Relaxed structures from a DFT study of interstitial F at the asymmetric 70° grain boundary (10 -6 -4 1)/(8 -6 -2 -9) in hcp Ru

They can include metastable forms and reference structures, such as a clean host or a free molecule. Learned potentials proposed many of the starting structures, and made any amorphous part.

The boundary with its guest (F2Ru236), relaxed in r2SCAN:
238
Lattice="9.7382 0 0.0013 4.1066 10.3436 -0.0027 1.9563 -4.6768 32.346" pbc="T T T"
Ru 10.279 10.177 0.031
Ru 3.915 8.474 0.243
Ru 6.542 8.137 0.313
Ru 9.91 6.449 0.527
Ru 2.799 6.112 0.559
Ru 8.798 4.072 0.808
Ru 6.18 4.41 0.787
Ru 2.445 2.381 1.04
Ru 5.059 2.039 1.074
Ru 1.315 0.003 1.342
Ru 8.416 0.34 1.307
Ru 8.786 8.673 1.616
Ru 11.406 8.315 1.653
Ru 7.664 6.283 1.92
Ru 5.036 6.625 1.88
Ru 3.937 4.251 2.149
Ru 11.053 4.592 2.105
Ru 9.938 2.202 2.408
Ru 7.3 2.55 2.389
Ru 6.17 0.196 2.737
Ru 3.556 0.529 2.67
Ru 3.915 8.836 2.916
Ru 6.534 8.508 2.967
Ru 9.915 6.808 3.225
Ru 12.513 6.487 3.264
Ru 8.807 4.399 3.452
Ru 6.193 4.753 3.478
Ru 2.446 2.724 3.734
Ru 5.055 2.398 3.758
Ru 1.334 0.352 3.994
Ru 8.433 0.65 3.984
Ru 11.353 8.686 4.333
Ru 8.782 9.02 4.271
Ru 7.636 6.662 4.549
Ru 5.068 6.986 4.548
Ru 3.944 4.651 4.773
Ru 11.027 4.954 4.8
Ru 9.959 2.551 5.01
Ru 7.323 2.839 5.075
Ru 3.559 0.878 5.393
Ru 6.126 0.51 5.54
Ru 13.739 9.095 5.484
Ru 6.845 8.786 5.926
Ru 8.765 4.849 5.988
Ru 12.325 6.878 5.984
Ru 9.795 7.246 5.962
Ru 6.158 5.306 6.246
Ru 5.036 2.909 6.274
Ru 8.503 0.745 6.526
Ru 2.352 3.018 6.476
Ru 1.378 0.544 6.656
Ru 3.698 5.102 7.208
Ru 11.389 8.96 7.307
F 4.515 8.351 7.433
Ru 9.636 2.708 7.478
Ru 10.804 5.112 7.475
Ru 6.925 2.13 7.825
Ru 7.776 7.071 7.782
Ru 4.818 -0.869 8.002
Ru 8.028 4.529 8.236
Ru 4.262 1.749 8.26
Ru 5.22 6.668 8.542
Ru 2.226 -1.178 8.623
Ru 5.514 4.108 8.643
Ru 1.684 1.479 8.893
Ru 12.209 6.464 9.048
Ru 2.792 3.782 9.132
Ru 8.834 1.073 9.28
Ru 13.26 8.819 9.383
Ru 9.589 6.08 9.594
Ru 6.189 0.688 9.785
Ru 9.993 3.464 9.795
Ru 10.714 8.48 9.794
Ru 7.337 3.007 10.241
Ru 6.924 5.701 10.175
Ru 3.604 0.251 10.315
Ru 8.076 8.057 10.318
Ru 4.342 5.347 10.635
Ru 4.706 2.663 10.721
Ru 10.733 -0.03 10.888
Ru 5.466 7.731 10.942
Ru 11.493 4.985 11.221
Ru 11.858 2.324 11.323
Ru 8.076 -0.419 11.435
Ru 12.586 7.362 11.477
Ru 9.219 1.957 11.808
Ru 8.842 4.609 11.764
Ru 5.455 -0.785 11.971
Ru 9.964 6.974 12.026
Ru 6.58 1.58 12.31
Ru 6.215 4.226 12.287
Ru 2.855 -1.139 12.503
Ru 7.346 6.611 12.564
Ru 3.605 3.847 12.817
Ru 3.98 1.221 12.853
Ru 9.967 -1.497 13.07
Ru 4.71 6.24 13.096
Ru 11.089 0.852 13.384
Ru 10.707 3.488 13.355
Ru 7.35 -1.867 13.594
Ru 11.834 5.861 13.657
Ru 8.467 0.487 13.925
Ru 8.085 3.107 13.873
Ru 8.837 8.107 14.135
Ru 9.212 5.504 14.189
Ru 5.47 2.742 14.415
Ru 5.849 0.123 14.453
Ru 6.588 5.127 14.717
Ru 6.211 7.741 14.668
Ru 2.85 2.379 14.948
Ru 3.222 -0.251 14.985
Ru 13.33 7.366 15.209
Ru 3.971 4.754 15.256
Ru 10.342 -0.607 15.53
Ru 9.964 2.01 15.487
Ru 10.706 7.003 15.747
Ru 11.086 4.388 15.792
Ru 7.344 1.64 16.022
Ru 7.718 -0.973 16.068
Ru 8.462 4.016 16.322
Ru 8.087 6.63 16.277
Ru 5.099 -1.346 16.598
Ru 4.72 1.269 16.553
Ru 5.463 6.264 16.814
Ru 5.841 3.647 16.858
Ru 2.475 -1.709 17.135
Ru 11.834 0.902 17.088
Ru 12.955 3.277 17.396
Ru 12.583 5.907 17.359
Ru 9.217 0.529 17.627
Ru 9.595 -2.084 17.676
Ru 10.336 2.915 17.93
Ru 9.957 5.534 17.891
Ru 6.969 -2.45 18.209
Ru 6.593 0.152 18.155
Ru 7.339 5.17 18.42
Ru 7.721 2.55 18.471
Ru 3.971 -0.204 18.687
Ru 8.455 7.524 18.75
Ru 5.098 2.169 18.989
Ru 4.716 4.805 18.96
Ru 11.096 -0.584 19.248
Ru 5.839 7.154 19.274
Ru 12.2 1.81 19.528
Ru 11.825 4.435 19.492
Ru 8.46 -0.954 19.781
Ru 12.95 6.795 19.841
Ru 9.225 4.077 20.034
Ru 9.591 1.431 20.058
Ru 5.841 -1.317 20.318
Ru 10.35 6.442 20.374
Ru 6.586 3.7 20.537
Ru 6.964 1.048 20.58
Ru 3.22 -1.706 20.867
Ru 7.729 6.076 20.909
Ru 3.947 3.333 21.021
Ru 4.313 0.672 21.123
Ru 10.339 -2.075 21.402
Ru 5.073 5.687 21.456
Ru 11.099 2.994 21.624
Ru 11.463 0.31 21.71
Ru 7.729 -2.4 22.026
Ru 12.202 5.406 22.029
Ru 8.469 2.65 22.103
Ru 8.881 -0.044 22.169
Ru 5.812 2.193 22.549
Ru 5.091 -2.823 22.551
Ru 9.616 4.969 22.559
Ru 6.217 -0.423 22.75
Ru 2.546 -3.162 22.962
Ru 6.971 4.584 23.064
Ru 13.014 1.875 23.212
Ru 3.596 -0.807 23.297
Ru 14.121 4.177 23.451
Ru 10.291 1.549 23.701
Ru 13.58 6.835 23.721
Ru 10.586 -1.011 23.802
Ru 7.778 1.128 24.108
Ru 11.544 3.907 24.085
Ru 10.988 6.526 24.342
Ru 8.881 3.526 24.519
Ru 8.03 -1.414 24.562
F 11.286 -2.685 24.911
Ru 5.002 0.545 24.869
Ru 6.169 2.949 24.866
Ru 4.416 -3.303 25.037
Ru 12.107 0.554 25.137
Ru 14.428 5.113 25.688
Ru 7.302 4.912 25.818
Ru 13.453 2.639 25.868
Ru 9.647 0.35 26.099
Ru 10.77 2.748 26.07
Ru 8.961 -3.129 26.419
Ru 6.01 -1.59 26.382
Ru 3.48 -1.221 26.36
Ru 7.041 0.808 26.356
Ru 9.679 5.147 26.804
Ru 2.066 -3.438 26.86
Ru 12.246 4.779 26.951
Ru 8.483 2.818 27.27
Ru 5.846 3.106 27.334
Ru 4.778 0.703 27.544
Ru 11.861 1.006 27.571
Ru 10.737 -1.33 27.797
Ru 8.17 -1.005 27.796
Ru 4.452 -3.029 28.011
Ru 7.024 -3.363 28.073
Ru 7.372 5.007 28.361
Ru 14.471 5.305 28.35
Ru 13.36 2.933 28.61
Ru 10.75 3.258 28.586
Ru 9.613 0.904 28.867
Ru 6.999 1.258 28.892
Ru 5.89 -1.151 29.119
Ru 3.292 -0.83 29.08
Ru 11.89 -3.18 29.428
Ru 9.271 -2.851 29.377
Ru 9.635 5.461 29.608
Ru 12.25 5.127 29.675
Ru 5.867 3.455 29.936
Ru 8.506 3.107 29.956
Ru 4.753 1.065 30.239
Ru 11.868 1.405 30.195
Ru 8.142 -0.626 30.424
Ru 10.77 -0.968 30.464
Ru 7.019 -3.017 30.728
Ru 4.399 -2.659 30.691
Ru 7.39 5.317 31.037
Ru 14.49 5.654 31.002
Ru 13.361 3.276 31.304
Ru 10.747 3.617 31.27
Ru 7.007 1.584 31.536
Ru 9.626 1.246 31.558
Ru 5.895 -0.793 31.817
Ru 13.007 -0.455 31.785
Ru 9.264 -2.48 32.032
Ru 11.891 -2.817 32.101
Ru 5.526 -4.52 32.313
